Relaxed point defects in TaPt (P4/mmm)

Each is one defect in a periodic cell, named by the atoms that it adds and removes. Nearby atoms may have rearranged, and its site needn't be the most stable one. Unless it was free, the lattice is the bulk crystal's, which may come from another functional.

One Pt vacancy (Pt23Ta24), relaxed in r2SCAN:
47
Lattice="0 -5.6068 -8.2076 5.6068 8.4101 0 0 -16.8203 0" pbc="T T T"
Ta 0.004 -19.627 -8.154
Ta 0.006 -5.604 -8.161
Ta 2.798 -5.604 -8.161
Ta 2.799 -2.807 -8.154
Pt 1.402 -18.203 -6.159
Pt 1.402 -12.615 -6.156
Pt 4.209 -12.615 -6.156
Pt 1.402 -9.842 -6.165
Pt 1.402 -7.028 -6.153
Pt 4.195 -7.001 -6.163
Pt 4.202 -4.205 -6.156
Pt 4.215 1.409 -6.163
Pt 1.402 -15.388 -6.146
Pt 4.215 -9.819 -6.149
Pt 4.195 -1.409 -6.149
Ta 0.006 -19.626 -4.15
Ta 0.004 -5.603 -4.157
Ta 2.799 -5.603 -4.157
Ta 2.798 -2.806 -4.15
Ta 0.005 -16.822 -4.097
Ta 2.808 -14.019 -4.102
Ta 2.808 -11.215 -4.099
Ta 0 -8.404 -4.097
Ta 2.803 -8.404 -4.097
Ta 5.602 -5.609 -4.102
Ta 5.602 -2.805 -4.099
Ta 2.798 -0.001 -4.097
Pt 1.402 -9.812 -2.052
Pt 4.212 -9.812 -2.052
Pt 1.402 -7.003 -2.064
Pt 1.402 -4.209 -2.074
Pt 4.202 -4.208 -2.062
Pt 1.402 -1.402 -2.052
Pt 4.199 -1.402 -2.052
Pt 4.208 4.202 -2.062
Pt 1.402 -15.414 -2.029
Pt 1.402 -12.62 -2.04
Pt 4.208 -7.006 -2.042
Pt 4.202 1.405 -2.042
Ta 0 -11.22 -0.007
Ta 2.803 -11.22 -0.007
Ta 2.808 -8.409 -0.004
Ta 2.808 -5.605 -0.002
Ta 0.005 -2.802 -0.007
Ta 2.798 -2.802 -0.007
Ta 5.602 0.001 -0.004
Ta 5.602 2.806 -0.002
